Relaxed surfaces of Hf2TaGe2 (P4/mbm)

Miller indices refer to the conventional cell with roughly a = 6.9 Å, c = 3.7 Å. A slab's termination, or an adsorbate's site, needn't be the most stable one. Unless it was free, the lattice is the bulk crystal's, which may come from another functional.

A (211) slab (40 Ge, 40 Hf and 20 Ta atoms), relaxed in r2SCAN:
100
Lattice="10.1786 0 0 -4.6989 14.733 0 0 0 26.9096" pbc="T T F"
Ta 0.572 0.186 7.977
Ge 6.077 10.329 8.248
Ge 3.349 3.002 8.274
Ge 7.283 6.766 8.278
Ge -0.153 14.123 8.251
Ge 8.395 1.556 8.531
Hf -0.219 6.304 8.481
Hf 2.526 13.701 8.466
Ge 0.927 8.931 8.651
Hf -2.433 12.67 8.716
Hf 5.015 5.335 8.755
Hf 3.262 10.372 8.811
Ge 4.944 12.587 8.802
Hf 0.524 2.976 8.862
Ta 7.963 4.196 8.902
Ge 2.211 5.164 8.861
Ta 0.583 11.569 8.907
Hf 5.603 1.841 9.192
Hf -1.84 9.191 9.202
Ta 2.642 0.842 9.732
Ta 5.59 8.276 9.89
Hf 2.577 7.255 10.542
Hf 5.318 14.598 10.672
Ge 7.254 0.299 10.805
Ge 6.121 3.918 10.8
Ge -0.179 7.668 10.81
Ge -1.321 11.279 10.79
Hf 7.686 6.282 11.033
Ta 3.123 12.356 11.037
Hf 0.236 13.652 11.022
Hf 3.317 3.751 11.102
Ta 0.4 4.999 11.055
Hf 6.036 11.134 11.09
Ge 3.774 9.708 11.311
Ge 1.041 2.346 11.368
Ge 4.874 6.102 11.376
Ge -2.538 13.45 11.397
Hf 8.41 2.717 11.491
Hf 0.962 10.084 11.484
Ta 5.484 1.762 12.29
Ta -1.975 9.117 12.268
Hf 2.583 0.761 13.081
Ge -1.348 4.793 13.135
Hf 5.309 8.126 13.066
Ge 1.379 12.159 13.13
Ge -0.21 1.12 13.226
Ge 2.526 8.473 13.183
Hf 0.234 7.103 13.389
Hf 2.974 14.469 13.4
Hf 6.026 4.633 13.521
Ta 3.13 5.868 13.455
Hf -1.413 12 13.509
Ta 5.87 13.234 13.455
Ge 3.734 3.263 13.726
Ge 6.47 10.616 13.683
Hf 0.951 3.609 13.844
Ge 7.609 6.943 13.775
Hf 3.678 10.975 13.828
Ge 0.182 14.31 13.78
Ta 8.235 2.619 14.642
Ta 0.776 9.974 14.62
Hf 5.298 1.651 15.425
Hf -2.15 9.019 15.419
Ge 1.386 5.634 15.534
Ge 5.219 9.39 15.542
Ge 4.099 13.019 15.512
Ge 2.486 2.028 15.599
Hf 0.224 0.602 15.819
Hf 2.943 7.985 15.807
Hf -1.426 5.453 15.877
Ta 5.86 6.737 15.854
Hf 1.325 12.817 15.888
Ta -1.562 14.112 15.872
Ge 7.581 0.457 16.12
Ge 6.439 4.068 16.1
Ge 0.139 7.818 16.11
Ge -0.993 11.437 16.104
Hf -3.757 11.871 16.238
Hf 3.684 4.481 16.368
Ta 0.671 3.46 17.02
Ta 3.618 10.893 17.178
Hf 8.101 2.545 17.708
Hf 0.657 9.894 17.717
Ta 5.677 0.167 18.003
Ge 4.05 6.571 18.049
Ta -1.703 7.54 18.007
Hf 5.736 8.759 18.047
Hf 2.998 1.364 18.098
Ge -3.382 13.882 18.107
Hf 1.245 6.401 18.155
Hf 3.995 13.799 18.194
Ge 5.333 2.804 18.259
Hf 6.479 5.432 18.428
Ge -2.135 10.18 18.379
Hf -0.965 12.768 18.443
Ge -1.023 4.97 18.631
Ge 2.911 8.734 18.635
Ge 0.184 1.407 18.661
Ge 1.714 12.346 18.658
Ta 5.689 11.549 18.933

A (211) slab (20 Ge, 20 Hf and 10 Ta atoms), relaxed in r2SCAN with the first 17 atoms held:
50
Lattice="7.8595 0 0 -3.5482 9.5401 0 0 0 26.1304" pbc="T T F"
Ta 2.537 6.79 11.485
Hf 4.476 4.41 12.264
Ge 5.106 1.661 12.417
Ge -1.485 8.871 12.365
Hf 3.641 9.529 12.631
Ta -0.506 3.152 12.676
Hf -0.34 6.315 12.72
Ge 1.743 4.642 12.934
Ge 4.786 6.972 12.987
Hf 2.372 1.894 13.087
Ta 0.763 9.053 13.867
Hf 2.702 6.673 14.646
Ge 0.289 1.595 14.747
Ge 3.332 3.924 14.799
Hf 5.415 2.252 15.013
Ta 5.58 5.415 15.058
Hf -2.115 8.578 15.102
Ge 2.132 4.345 7.484
Ge 5.069 6.727 7.5
Hf -3.308 9.401 7.707
Ge 5.25 0.011 7.87
Hf 3.112 1.715 8.047
Hf -0.663 5.088 7.97
Ge 0.478 2.531 8.099
Ta -0.649 8.311 8.136
Hf 2.417 6.864 8.424
Ta 4.248 4.611 9.108
Hf 6.24 2.152 9.772
Ge 0.275 6.627 10.005
Ge 3.268 8.966 10.035
Ta 1.267 0.891 10.279
Hf 1.418 4.06 10.332
Hf -2.484 7.284 10.256
Ge 3.527 2.415 10.55
Ge -1.329 4.712 10.595
Hf 0.603 9.187 10.708
Ge 0.008 6.893 15.32
Ge 2.996 9.216 15.35
Hf 0.576 4.166 15.465
Ta 2.467 1.869 16.408
Hf 0.869 8.958 16.95
Ta 3.922 7.576 17.245
Ge 6.418 3.799 17.327
Hf 3.752 4.604 17.3
Hf -0.393 1.196 17.416
Ge 1.595 6.254 17.608
Hf -1.256 6.452 17.656
Ge 4.728 1.943 17.853
Ge -1.782 9.115 17.871
Ta 1.128 3.578 18.156

A (201) slab (20 Ge, 20 Hf and 10 Ta atoms), relaxed in r2SCAN:
50
Lattice="6.9158 0 0 0 10.1786 0 0 0 26.4733" pbc="T T F"
Ge 4.467 3.422 7.364
Ge 5.906 8.511 7.364
Hf 4.587 0.588 7.903
Hf 5.786 5.677 7.903
Ta 6.871 3.05 8.462
Ta 3.503 8.139 8.462
Ge 2.504 2.226 8.632
Hf 2.238 4.959 8.582
Ge 0.954 7.315 8.632
Hf 1.22 10.049 8.582
Ge 6.027 1.06 10.051
Ge 4.346 6.149 10.051
Hf 4.591 3.314 10.322
Hf 5.782 8.404 10.322
Ta 3.453 0.37 10.643
Ta 0.004 5.459 10.643
Hf 1.239 2.59 11.104
Hf 2.219 7.679 11.104
Ge 2.55 4.902 11.366
Ge 0.908 9.992 11.366
Ge 6.018 3.743 12.563
Ge 4.356 8.833 12.563
Hf 5.735 0.94 12.852
Hf 4.639 6.029 12.852
Ta 3.458 3.13 13.237
Ta 0 8.219 13.237
Hf 2.277 0.231 13.621
Hf 1.181 5.321 13.621
Ge 0.898 2.517 13.911
Ge 2.56 7.606 13.911
Ge 4.365 1.358 15.108
Ge 6.008 6.447 15.108
Hf 5.677 3.671 15.369
Hf 4.697 8.76 15.369
Ta 6.911 0.802 15.83
Ta 3.462 5.891 15.83
Hf 2.325 2.946 16.151
Hf 1.133 8.035 16.151
Ge 2.569 0.111 16.422
Ge 0.888 5.2 16.422
Ge 4.412 4.035 17.841
Ge 5.962 9.124 17.841
Hf 4.678 1.301 17.891
Hf 5.696 6.39 17.891
Ta 0.045 3.211 18.011
Ta 3.413 8.3 18.011
Hf 1.13 0.583 18.57
Hf 2.328 5.672 18.57
Ge 2.448 2.839 19.109
Ge 1.01 7.928 19.109

A (221) slab (24 Ge, 24 Hf and 12 Ta atoms), relaxed in r2SCAN:
60
Lattice="9.7804 0 0 4.8902 8.9269 0 0 0 27.2735" pbc="T T F"
Ge 12.277 6.764 7.407
Hf 13.891 8.924 7.847
Hf 2.539 4.267 8.292
Ge 3.762 1.738 8.436
Ge 1.186 1.805 8.352
Ta 4.845 6.357 8.691
Ta 9.924 6.64 8.756
Ge 7.421 5.52 9.034
Hf 7.192 8.246 8.974
Ge 7.272 1.211 9.467
Hf 9.055 3.28 9.617
Hf 5.597 3.36 9.612
Hf 12.261 7.446 10.208
Ta 4.858 0.279 10.388
Ta 9.78 0.444 10.572
Ge 3.724 4.935 10.642
Ge 10.931 4.94 10.554
Hf 2.443 2.426 10.928
Ge 7.34 4.238 11.586
Hf 5.671 6.465 11.624
Hf 9.007 6.458 11.596
Ge 7.35 8.735 11.565
Hf 7.341 1.599 12.199
Ta 4.894 3.574 12.619
Ta 9.783 3.551 12.583
Ge 13.496 8.038 12.64
Ge 10.93 8.054 12.622
Hf 12.2 5.563 13.04
Hf 0.764 0.664 13.616
Ge 2.441 2.929 13.558
Hf 4.126 0.671 13.658
Ge 7.34 7.333 13.715
Hf 7.36 4.699 14.234
Ge 6.065 2.224 14.634
Ge 8.631 2.208 14.652
Ta 4.886 6.688 14.654
Ta 9.778 6.711 14.69
Hf 12.219 8.663 15.075
Hf 4.11 3.797 15.649
Ge 2.43 1.527 15.709
Hf 10.553 3.804 15.678
Ge 12.221 6.024 15.687
Hf 7.337 7.836 16.345
Ge 6.056 5.327 16.631
Ta 4.891 0.891 16.701
Ge 8.63 5.322 16.719
Ta 9.813 1.056 16.886
Hf 7.299 2.817 17.065
Hf 4.183 6.902 17.662
Hf 10.506 6.982 17.656
Ge 7.399 0.124 17.807
Ge 12.139 4.742 18.239
Hf 2.588 2.016 18.299
Ta 9.637 3.622 18.517
Ta 4.935 3.905 18.582
Ge 6.018 8.524 18.838
Ge 8.594 8.457 18.922
Hf 7.241 5.996 18.981
Hf 5.67 1.338 19.427
Ge 7.284 3.498 19.866

A (111) slab (32 Ge, 32 Hf and 16 Ta atoms), relaxed in r2SCAN:
80
Lattice="9.7804 0 0 0 12.3057 0 0 0 26.8713" pbc="T T F"
Ge 6.082 6.495 7.506
Ge 8.588 6.495 7.506
Hf 7.335 8.931 8.095
Ge 7.335 11.719 8.134
Hf 2.445 3.009 8.156
Ge 2.445 5.66 8.207
Hf 0.711 7.633 9.02
Hf 4.179 7.633 9.02
Hf 5.604 1.402 9.081
Hf 9.066 1.402 9.081
Ta 0.057 4.703 9.1
Ta 4.833 4.703 9.1
Ge 7.335 3.636 9.228
Ge 2.445 9.886 9.184
Ta 4.962 10.852 9.169
Ta 9.709 10.852 9.169
Hf 2.445 0.203 9.971
Hf 7.335 6.268 10.076
Ge 1.156 2.655 10.504
Ge 3.734 2.655 10.504
Ge 6.059 8.784 10.508
Ge 8.612 8.784 10.508
Hf 7.335 11.291 10.932
Hf 2.445 5.124 10.968
Ge 7.335 1.677 11.207
Ge 2.445 7.822 11.2
Ta 0.003 0.647 11.922
Ta 4.887 0.647 11.922
Hf 0.772 9.907 11.931
Hf 4.118 9.907 11.931
Hf 5.664 3.742 11.973
Hf 9.006 3.742 11.973
Ta 4.895 6.81 11.952
Ta 9.775 6.81 11.952
Ge 2.445 12.037 12.62
Ge 7.335 5.865 12.685
Hf 2.445 2.391 12.998
Hf 7.335 8.535 13.015
Ge 1.165 4.858 13.446
Ge 3.726 4.858 13.446
Ge 6.055 11.006 13.425
Ge 8.616 11.006 13.425
Hf 7.335 1.167 13.874
Hf 2.445 7.328 13.856
Ge 2.445 9.998 14.186
Ge 7.335 3.827 14.252
Ta 4.893 2.911 14.95
Ta 9.778 2.911 14.95
Hf 5.662 5.956 14.94
Hf 9.009 5.956 14.94
Ta 0.005 9.053 14.919
Ta 4.885 9.053 14.919
Hf 0.774 12.121 14.898
Hf 4.116 12.121 14.898
Ge 2.445 1.881 15.664
Ge 7.335 8.042 15.671
Hf 2.445 4.572 15.939
Hf 7.335 10.74 15.904
Ge 6.046 0.903 16.367
Ge 8.625 0.903 16.367
Ge 1.168 7.079 16.363
Ge 3.722 7.079 16.363
Hf 2.445 9.595 16.795
Hf 7.335 3.354 16.9
Ge 2.445 12.227 17.643
Ta 0.072 5.012 17.703
Ta 4.819 5.012 17.703
Ge 7.335 5.978 17.687
Hf 0.714 2.155 17.791
Hf 4.176 2.155 17.791
Ta 4.947 11.16 17.772
Ta 9.723 11.16 17.772
Hf 5.602 8.231 17.851
Hf 9.069 8.231 17.851
Hf 7.335 0.548 18.715
Ge 2.445 4.144 18.737
Ge 7.335 10.204 18.664
Hf 2.445 6.932 18.776
Ge 1.192 9.368 19.365
Ge 3.698 9.368 19.365
